Relaxed structures from a DFT study of Pd on Au's site at the coherent twin boundary on (111) in Au (Fm-3m)

They can include metastable forms, forms that only their symmetry keeps from distorting, and reference structures, such as a clean host or a free molecule. Many lattices were held, and may come from another functional. Learned potentials proposed many of the starting structures, and made any amorphous part.

A periodic cell with the fault and a point defect at one site (167 Au and 1 Pd atoms), relaxed in r2SCAN:
168
Lattice="8.7537 -5.054 0 0 10.108 0 0 0 33.4169" pbc="T T T"
Au 5.84 -3.372 2.366
Au 1.459 -0.842 2.365
Au 4.378 -0.844 2.362
Au 7.295 -0.841 2.362
Au 0 1.685 2.365
Au 2.913 1.682 2.366
Au 5.834 1.684 2.362
Au 1.458 4.213 2.362
Au 4.376 4.21 2.362
Au 7.295 4.212 2.365
Au 0 6.744 2.366
Au 2.92 6.738 2.362
Au 2.921 -1.686 4.742
Au 5.841 -1.687 4.745
Au 4.372 0.84 4.745
Au 7.295 0.848 4.745
Au 0 3.373 4.742
Au 2.913 3.367 4.745
Au 5.833 3.368 4.742
Au 1.459 5.902 4.745
Au 4.381 5.894 4.745
Au 7.307 -4.218 4.759
Au 1.447 0.836 4.759
Au 0 8.437 4.759
Au 4.379 -2.528 7.132
Au 7.308 -2.545 7.132
Pd 0 0 7.132
Au 2.895 -0.002 7.132
Au 5.836 0 7.132
Au 1.445 2.509 7.132
Au 4.375 2.526 7.132
Au 7.304 2.548 7.132
Au 0 5.056 7.132
Au 2.918 5.054 7.132
Au 5.859 5.052 7.132
Au 1.45 7.602 7.132
Au 7.307 -4.218 9.505
Au 2.921 -1.686 9.522
Au 5.841 -1.687 9.519
Au 1.447 0.836 9.505
Au 4.372 0.84 9.519
Au 7.295 0.848 9.519
Au 0 3.373 9.522
Au 2.913 3.367 9.519
Au 5.833 3.368 9.522
Au 1.459 5.902 9.519
Au 4.381 5.894 9.519
Au 0 8.437 9.505
Au 5.84 -3.372 11.897
Au 1.459 -0.842 11.898
Au 4.378 -0.844 11.902
Au 7.295 -0.841 11.902
Au 0 1.685 11.898
Au 2.913 1.682 11.897
Au 5.834 1.684 11.902
Au 1.458 4.213 11.902
Au 4.376 4.21 11.902
Au 7.295 4.212 11.898
Au 0 6.744 11.897
Au 2.92 6.738 11.902
Au 4.378 -2.528 14.285
Au 7.295 -2.527 14.285
Au 0 0 14.283
Au 2.918 0 14.285
Au 5.836 0 14.285
Au 1.459 2.527 14.285
Au 4.376 2.526 14.285
Au 7.294 2.527 14.285
Au 0 5.056 14.285
Au 2.918 5.054 14.285
Au 5.836 5.054 14.285
Au 1.459 7.581 14.285
Au 7.295 -4.212 16.669
Au 2.918 -1.685 16.67
Au 5.836 -1.684 16.67
Au 1.459 0.842 16.669
Au 4.377 0.842 16.67
Au 7.295 0.842 16.67
Au 0 3.37 16.67
Au 2.918 3.37 16.67
Au 5.836 3.369 16.67
Au 1.459 5.896 16.67
Au 4.377 5.896 16.67
Au 0 8.424 16.669
Au 5.836 -3.369 19.056
Au 1.459 -0.842 19.056
Au 4.377 -0.842 19.057
Au 7.295 -0.842 19.057
Au 0 1.685 19.056
Au 2.918 1.685 19.056
Au 5.836 1.685 19.057
Au 1.459 4.212 19.057
Au 4.377 4.212 19.057
Au 7.295 4.212 19.056
Au 0 6.739 19.056
Au 2.918 6.739 19.057
Au 4.377 -2.527 21.443
Au 7.295 -2.527 21.443
Au 0 0 21.442
Au 2.918 0 21.443
Au 5.836 0 21.442
Au 1.459 2.527 21.443
Au 4.377 2.527 21.443
Au 7.295 2.527 21.443
Au 0 5.054 21.443
Au 2.918 5.054 21.442
Au 5.836 5.054 21.443
Au 1.459 7.581 21.443
Au 7.295 -4.212 23.84
Au 2.918 -1.685 23.84
Au 5.836 -1.684 23.84
Au 1.459 0.842 23.84
Au 4.377 0.842 23.84
Au 7.295 0.842 23.84
Au 0 3.369 23.84
Au 2.918 3.37 23.84
Au 5.836 3.369 23.84
Au 1.459 5.896 23.84
Au 4.377 5.896 23.84
Au 0 8.424 23.84
Au 4.377 -2.527 26.238
Au 7.295 -2.527 26.238
Au 0 0 26.239
Au 2.918 0 26.238
Au 5.836 0 26.238
Au 1.459 2.527 26.238
Au 4.377 2.527 26.238
Au 7.295 2.527 26.238
Au 0 5.054 26.238
Au 2.918 5.054 26.238
Au 5.836 5.054 26.238
Au 1.459 7.581 26.238
Au 5.836 -3.369 28.625
Au 1.459 -0.842 28.625
Au 4.377 -0.842 28.624
Au 7.295 -0.842 28.624
Au 0 1.685 28.625
Au 2.918 1.685 28.625
Au 5.836 1.685 28.624
Au 1.459 4.212 28.624
Au 4.377 4.212 28.624
Au 7.295 4.212 28.625
Au 0 6.739 28.625
Au 2.918 6.739 28.624
Au 7.295 -4.212 31.011
Au 2.918 -1.685 31.011
Au 5.836 -1.684 31.01
Au 1.459 0.842 31.011
Au 4.377 0.842 31.01
Au 7.295 0.842 31.01
Au 0 3.37 31.011
Au 2.918 3.37 31.01
Au 5.836 3.369 31.011
Au 1.459 5.896 31.01
Au 4.377 5.896 31.01
Au 0 8.424 31.011
Au 4.378 -2.528 33.396
Au 7.295 -2.527 33.396
Au 0 0 33.398
Au 2.918 0 33.396
Au 5.836 0 33.395
Au 1.459 2.527 33.396
Au 4.376 2.526 33.396
Au 7.294 2.527 33.396
Au 0 5.056 33.396
Au 2.918 5.054 33.395
Au 5.836 5.054 33.396
Au 1.459 7.581 33.396

A periodic cell with the fault and a point defect at one site (167 Au and 1 Pd atoms), relaxed in r2SCAN:
168
Lattice="8.7537 -5.054 0 0 10.108 0 0 0 33.4169" pbc="T T T"
Au 5.839 -3.371 2.359
Au 1.459 -0.829 2.374
Au 4.377 -0.842 2.358
Au 7.298 -0.844 2.359
Au 0.011 1.678 2.374
Au 2.907 1.678 2.374
Au 5.833 1.683 2.359
Au 1.459 4.212 2.358
Au 4.374 4.21 2.359
Au 7.295 4.211 2.358
Au 0 6.742 2.359
Au 2.917 6.742 2.359
Au 7.317 -4.212 4.737
Au 2.907 -1.665 4.737
Au 5.836 -1.685 4.737
Pd 1.459 0.842 4.732
Au 4.355 0.842 4.737
Au 7.295 0.842 4.737
Au 0.011 3.35 4.737
Au 2.907 3.35 4.737
Au 5.836 3.369 4.737
Au 1.459 5.896 4.737
Au 4.377 5.896 4.737
Au 0.011 8.443 4.737
Au 4.374 -2.525 7.127
Au 7.293 -2.526 7.127
Au 0.013 0.007 7.11
Au 2.905 0.007 7.11
Au 5.832 0.001 7.127
Au 1.459 2.512 7.11
Au 4.378 2.528 7.127
Au 7.298 2.529 7.127
Au 0.001 5.05 7.127
Au 2.917 5.05 7.127
Au 5.839 5.055 7.127
Au 1.459 7.579 7.127
Au 7.296 -4.213 9.519
Au 2.918 -1.683 9.519
Au 5.837 -1.685 9.52
Au 1.459 0.842 9.517
Au 4.375 0.841 9.519
Au 7.295 0.842 9.521
Au 0.002 3.369 9.519
Au 2.916 3.369 9.519
Au 5.835 3.369 9.52
Au 1.459 5.897 9.52
Au 4.377 5.896 9.521
Au 0 8.425 9.519
Au 5.836 -3.369 11.905
Au 1.459 -0.842 11.904
Au 4.377 -0.843 11.905
Au 7.295 -0.842 11.905
Au 0 1.685 11.904
Au 2.918 1.685 11.904
Au 5.836 1.685 11.905
Au 1.459 4.212 11.905
Au 4.377 4.212 11.905
Au 7.294 4.211 11.905
Au 0 6.739 11.905
Au 2.918 6.739 11.905
Au 4.377 -2.527 14.291
Au 7.295 -2.527 14.29
Au 0 0 14.29
Au 2.918 0 14.29
Au 5.836 0 14.291
Au 1.459 2.527 14.29
Au 4.377 2.527 14.29
Au 7.295 2.527 14.291
Au 0 5.054 14.291
Au 2.918 5.054 14.291
Au 5.836 5.054 14.291
Au 1.459 7.581 14.29
Au 7.295 -4.212 16.675
Au 2.918 -1.685 16.675
Au 5.836 -1.685 16.675
Au 1.459 0.842 16.674
Au 4.377 0.842 16.675
Au 7.295 0.842 16.676
Au 0 3.369 16.675
Au 2.918 3.369 16.675
Au 5.836 3.369 16.675
Au 1.459 5.896 16.675
Au 4.377 5.896 16.676
Au 0 8.423 16.675
Au 5.836 -3.369 19.061
Au 1.459 -0.842 19.06
Au 4.377 -0.842 19.06
Au 7.295 -0.842 19.061
Au 0 1.684 19.06
Au 2.918 1.684 19.06
Au 5.836 1.685 19.061
Au 1.459 4.212 19.06
Au 4.377 4.211 19.061
Au 7.295 4.212 19.06
Au 0 6.739 19.061
Au 2.918 6.739 19.061
Au 4.377 -2.527 21.445
Au 7.295 -2.527 21.445
Au 0 0 21.445
Au 2.918 0 21.445
Au 5.836 0 21.445
Au 1.459 2.527 21.445
Au 4.377 2.527 21.445
Au 7.295 2.527 21.445
Au 0 5.054 21.445
Au 2.918 5.054 21.445
Au 5.836 5.054 21.445
Au 1.459 7.581 21.445
Au 7.295 -4.212 23.841
Au 2.918 -1.685 23.841
Au 5.836 -1.685 23.841
Au 1.459 0.842 23.842
Au 4.377 0.842 23.841
Au 7.295 0.842 23.842
Au 0 3.369 23.841
Au 2.918 3.369 23.841
Au 5.836 3.369 23.841
Au 1.459 5.896 23.841
Au 4.377 5.896 23.842
Au 0 8.423 23.841
Au 4.377 -2.527 26.237
Au 7.295 -2.527 26.238
Au 0 0 26.238
Au 2.918 0 26.238
Au 5.836 0 26.237
Au 1.459 2.527 26.238
Au 4.377 2.527 26.238
Au 7.295 2.527 26.237
Au 0 5.054 26.237
Au 2.918 5.054 26.237
Au 5.836 5.054 26.237
Au 1.459 7.581 26.238
Au 5.836 -3.369 28.623
Au 1.459 -0.842 28.623
Au 4.377 -0.842 28.623
Au 7.295 -0.842 28.623
Au 0 1.684 28.623
Au 2.918 1.684 28.623
Au 5.836 1.685 28.623
Au 1.459 4.212 28.623
Au 4.377 4.212 28.623
Au 7.295 4.212 28.623
Au 0 6.739 28.623
Au 2.918 6.739 28.623
Au 7.295 -4.212 31.009
Au 2.918 -1.684 31.009
Au 5.837 -1.685 31.009
Au 1.459 0.842 31.01
Au 4.377 0.842 31.009
Au 7.295 0.842 31.009
Au 0 3.369 31.009
Au 2.918 3.369 31.009
Au 5.835 3.369 31.009
Au 1.459 5.897 31.009
Au 4.377 5.896 31.009
Au 0 8.424 31.009
Au 4.378 -2.527 33.392
Au 7.298 -2.529 33.395
Au 0 0 33.395
Au 2.917 0 33.395
Au 5.836 -0.001 33.392
Au 1.459 2.526 33.395
Au 4.374 2.525 33.395
Au 7.294 2.527 33.392
Au 0.001 5.055 33.392
Au 2.917 5.055 33.392
Au 5.836 5.053 33.392
Au 1.459 7.584 33.395

A periodic cell with the fault and a point defect at one site (167 Au and 1 Pd atoms), relaxed in r2SCAN:
168
Lattice="8.7537 -5.054 0 0 10.108 0 0 0 33.4169" pbc="T T T"
Au 5.836 -3.369 2.354
Au 1.47 -0.823 2.353
Au 4.366 -0.823 2.353
Au 7.295 -0.842 2.353
Au 0.022 1.685 2.353
Pd 2.918 1.685 2.353
Au 5.814 1.685 2.353
Au 1.47 4.193 2.353
Au 4.366 4.193 2.353
Au 7.295 4.212 2.353
Au 0 6.739 2.354
Au 2.918 6.739 2.353
Au 7.298 -4.21 4.731
Au 2.918 -1.685 4.732
Au 5.833 -1.683 4.731
Au 1.471 0.849 4.716
Au 4.365 0.849 4.716
Au 7.292 0.844 4.731
Au 0 3.369 4.732
Au 2.918 3.356 4.716
Au 5.836 3.369 4.732
Au 1.459 5.893 4.731
Au 4.376 5.893 4.731
Au 0.003 8.425 4.731
Au 7.295 -2.526 7.126
Au 0.003 0.002 7.122
Au 2.918 0 7.123
Au 5.833 0.002 7.122
Au 8.753 0 7.126
Au 1.459 2.527 7.123
Au 4.377 2.527 7.123
Au 7.295 2.528 7.126
Au 2.918 5.05 7.122
Au 5.837 5.054 7.126
Au 1.46 7.58 7.126
Au 4.376 7.58 7.126
Au 7.295 -4.212 9.521
Au 2.918 -1.685 9.521
Au 5.836 -1.684 9.521
Au 1.459 0.843 9.52
Au 4.376 0.843 9.52
Au 7.295 0.842 9.521
Au 0 3.369 9.521
Au 2.918 3.369 9.52
Au 5.836 3.369 9.521
Au 1.459 5.896 9.521
Au 4.377 5.896 9.521
Au 0 8.424 9.521
Au 5.836 -3.369 11.907
Au 1.459 -0.842 11.906
Au 4.377 -0.842 11.906
Au 7.295 -0.842 11.907
Au 0 1.685 11.906
Au 2.918 1.685 11.906
Au 5.836 1.685 11.906
Au 1.459 4.212 11.906
Au 4.377 4.212 11.906
Au 7.295 4.212 11.907
Au 0 6.739 11.907
Au 2.918 6.739 11.907
Au 4.377 -2.527 14.292
Au 7.295 -2.527 14.292
Au 0 0 14.292
Au 2.918 0 14.291
Au 5.836 0 14.292
Au 1.459 2.527 14.291
Au 4.377 2.527 14.291
Au 7.295 2.527 14.292
Au 0 5.054 14.292
Au 2.918 5.054 14.292
Au 5.836 5.054 14.292
Au 1.459 7.581 14.292
Au 7.295 -4.212 16.676
Au 2.918 -1.684 16.677
Au 5.836 -1.685 16.676
Au 1.459 0.842 16.676
Au 4.377 0.842 16.676
Au 7.295 0.842 16.676
Au 0 3.369 16.677
Au 2.918 3.369 16.676
Au 5.836 3.369 16.677
Au 1.459 5.896 16.676
Au 4.377 5.896 16.676
Au 0 8.423 16.676
Au 5.836 -3.369 19.062
Au 1.459 -0.842 19.062
Au 4.377 -0.842 19.062
Au 7.295 -0.842 19.062
Au 0 1.684 19.062
Au 2.918 1.685 19.061
Au 5.836 1.684 19.062
Au 1.459 4.212 19.062
Au 4.377 4.212 19.062
Au 7.295 4.212 19.062
Au 0 6.739 19.062
Au 2.918 6.739 19.062
Au 4.377 -2.527 21.446
Au 7.295 -2.527 21.446
Au 0 0 21.446
Au 2.918 0 21.447
Au 5.836 0 21.446
Au 1.459 2.527 21.447
Au 4.377 2.527 21.447
Au 7.295 2.527 21.446
Au 0 5.054 21.446
Au 2.918 5.054 21.446
Au 5.836 5.054 21.446
Au 1.459 7.581 21.446
Au 7.295 -4.212 23.842
Au 2.918 -1.685 23.843
Au 5.836 -1.684 23.842
Au 1.459 0.842 23.843
Au 4.377 0.842 23.843
Au 7.295 0.842 23.842
Au 0 3.369 23.843
Au 2.918 3.369 23.843
Au 5.836 3.369 23.843
Au 1.459 5.896 23.842
Au 4.377 5.896 23.842
Au 0 8.424 23.842
Au 4.377 -2.527 26.239
Au 7.295 -2.527 26.239
Au 0 0 26.24
Au 2.918 0 26.239
Au 5.836 0 26.24
Au 1.459 2.527 26.239
Au 4.377 2.527 26.239
Au 7.295 2.527 26.239
Au 0 5.054 26.239
Au 2.918 5.054 26.24
Au 5.836 5.054 26.239
Au 1.459 7.581 26.239
Au 5.836 -3.369 28.625
Au 1.459 -0.842 28.625
Au 4.377 -0.842 28.625
Au 7.296 -0.843 28.625
Au 0 1.684 28.625
Au 2.918 1.685 28.626
Au 5.836 1.684 28.625
Au 1.459 4.212 28.625
Au 4.377 4.212 28.625
Au 7.294 4.211 28.625
Au 0 6.739 28.625
Au 2.918 6.74 28.625
Au 7.295 -4.212 31.009
Au 2.918 -1.681 31.012
Au 5.837 -1.685 31.009
Au 1.459 0.843 31.013
Au 4.376 0.843 31.013
Au 7.295 0.842 31.009
Au 0.003 3.368 31.012
Au 2.918 3.369 31.013
Au 5.833 3.368 31.012
Au 1.459 5.897 31.009
Au 4.376 5.897 31.009
Au -0.001 8.423 31.009
Au 4.376 -2.524 33.392
Au 7.298 -2.528 33.392
Au 0 0 33.391
Au 2.918 0.013 33.407
Au 5.836 0 33.391
Au 1.47 2.52 33.407
Au 4.365 2.52 33.407
Au 7.292 2.526 33.392
Au 0.003 5.052 33.392
Au 2.918 5.054 33.391
Au 5.833 5.052 33.392
Au 1.459 7.584 33.392

A periodic cell with the fault and a point defect at one site (167 Au and 1 Pd atoms), relaxed in r2SCAN:
168
Lattice="8.7537 -5.054 0 0 10.108 0 0 0 33.4169" pbc="T T T"
Au 5.836 -3.369 2.348
Au 1.447 -0.836 2.332
Au 4.374 -0.841 2.348
Au 7.295 -0.846 2.348
Au 0 1.671 2.332
Au 2.918 1.685 2.348
Au 5.839 1.687 2.348
Au 1.459 4.208 2.348
Au 4.38 4.213 2.348
Au 7.306 4.218 2.332
Au 0 6.738 2.348
Au 2.915 6.741 2.348
Au 7.295 -4.212 4.727
Au 2.915 -1.683 4.727
Au 5.835 -1.685 4.731
Au 1.458 0.842 4.727
Au 4.377 0.843 4.731
Au 7.295 0.842 4.731
Au 0 3.366 4.727
Au 2.919 3.369 4.731
Au 5.839 3.371 4.727
Au 1.458 5.896 4.731
Au 4.377 5.897 4.731
Au 0 8.424 4.727
Au 4.376 -2.527 7.126
Au 7.295 -2.527 7.126
Au 0 0 7.124
Au 2.918 0 7.126
Au 5.836 0 7.126
Au 1.459 2.527 7.126
Au 4.378 2.527 7.126
Au 7.295 2.527 7.126
Au 0 5.053 7.126
Au 2.918 5.054 7.126
Au 5.836 5.054 7.126
Au 1.459 7.581 7.126
Au 7.295 -4.212 9.522
Au 2.918 -1.685 9.522
Au 5.836 -1.685 9.523
Au 1.459 0.842 9.522
Au 4.377 0.842 9.523
Au 7.295 0.842 9.523
Au 0 3.369 9.522
Au 2.918 3.369 9.523
Au 5.836 3.369 9.522
Au 1.459 5.896 9.523
Au 4.377 5.896 9.523
Au 0 8.423 9.522
Au 5.836 -3.369 11.907
Au 1.459 -0.842 11.907
Au 4.377 -0.842 11.908
Au 7.295 -0.842 11.908
Au 0 1.685 11.907
Au 2.918 1.685 11.907
Au 5.836 1.685 11.908
Au 1.459 4.212 11.908
Au 4.377 4.212 11.908
Au 7.295 4.212 11.907
Au 0 6.739 11.907
Au 2.918 6.739 11.908
Au 4.377 -2.527 14.293
Au 7.295 -2.527 14.293
Au 0 0 14.292
Au 2.918 0 14.293
Au 5.836 0 14.293
Au 1.459 2.527 14.293
Au 4.377 2.527 14.293
Au 7.295 2.527 14.293
Au 0 5.054 14.293
Au 2.918 5.054 14.293
Au 5.836 5.054 14.293
Au 1.459 7.581 14.293
Au 7.295 -4.212 16.678
Au 2.918 -1.685 16.678
Au 5.836 -1.685 16.678
Au 1.459 0.842 16.678
Au 4.377 0.842 16.678
Au 7.295 0.842 16.678
Au 0 3.369 16.678
Au 2.918 3.369 16.678
Au 5.836 3.369 16.678
Au 1.459 5.896 16.678
Au 4.377 5.896 16.678
Au 0 8.423 16.678
Au 5.836 -3.369 19.063
Au 1.459 -0.842 19.063
Au 4.377 -0.842 19.063
Au 7.295 -0.842 19.063
Au 0 1.685 19.063
Au 2.918 1.685 19.063
Au 5.836 1.685 19.063
Au 1.459 4.212 19.063
Au 4.377 4.212 19.063
Au 7.295 4.212 19.063
Au 0 6.739 19.063
Au 2.918 6.739 19.063
Au 4.377 -2.527 21.448
Au 7.295 -2.527 21.448
Au 0 0 21.448
Au 2.918 0 21.448
Au 5.836 0 21.447
Au 1.459 2.527 21.448
Au 4.377 2.527 21.448
Au 7.295 2.527 21.448
Au 0 5.054 21.448
Au 2.918 5.054 21.447
Au 5.836 5.054 21.448
Au 1.459 7.581 21.448
Au 7.295 -4.212 23.845
Au 2.918 -1.685 23.845
Au 5.836 -1.684 23.844
Au 1.459 0.842 23.845
Au 4.377 0.842 23.844
Au 7.295 0.842 23.844
Au 0 3.369 23.845
Au 2.918 3.37 23.844
Au 5.836 3.369 23.845
Au 1.459 5.896 23.844
Au 4.377 5.896 23.844
Au 0 8.424 23.845
Au 4.378 -2.527 26.241
Au 7.295 -2.527 26.241
Au 0 0 26.243
Au 2.918 0 26.241
Au 5.836 0 26.241
Au 1.459 2.527 26.241
Au 4.376 2.527 26.241
Au 7.295 2.527 26.241
Au 0 5.055 26.241
Au 2.918 5.054 26.241
Au 5.836 5.054 26.241
Au 1.459 7.581 26.241
Au 5.839 -3.371 28.628
Au 1.458 -0.842 28.628
Au 4.377 -0.843 28.625
Au 7.295 -0.842 28.625
Au 0 1.684 28.628
Au 2.915 1.683 28.628
Au 5.835 1.685 28.625
Au 1.458 4.212 28.625
Au 4.377 4.211 28.625
Au 7.295 4.212 28.628
Au 0 6.742 28.628
Au 2.919 6.739 28.625
Au 7.306 -4.218 31.024
Au 2.918 -1.685 31.008
Au 5.839 -1.687 31.009
Au 1.448 0.836 31.024
Au 4.374 0.841 31.009
Au 7.295 0.846 31.009
Au 0 3.37 31.008
Au 2.915 3.367 31.009
Au 5.836 3.369 31.008
Au 1.459 5.9 31.009
Au 4.38 5.895 31.009
Au 0 8.436 31.024
Au 4.377 -2.527 33.386
Au 7.306 -2.546 33.386
Pd 0 0 33.386
Au 2.896 0 33.386
Au 5.836 0 33.386
Au 1.448 2.508 33.386
Au 4.377 2.527 33.386
Au 7.306 2.546 33.386
Au 0 5.054 33.386
Au 2.918 5.054 33.386
Au 5.858 5.054 33.386
Au 1.448 7.6 33.386
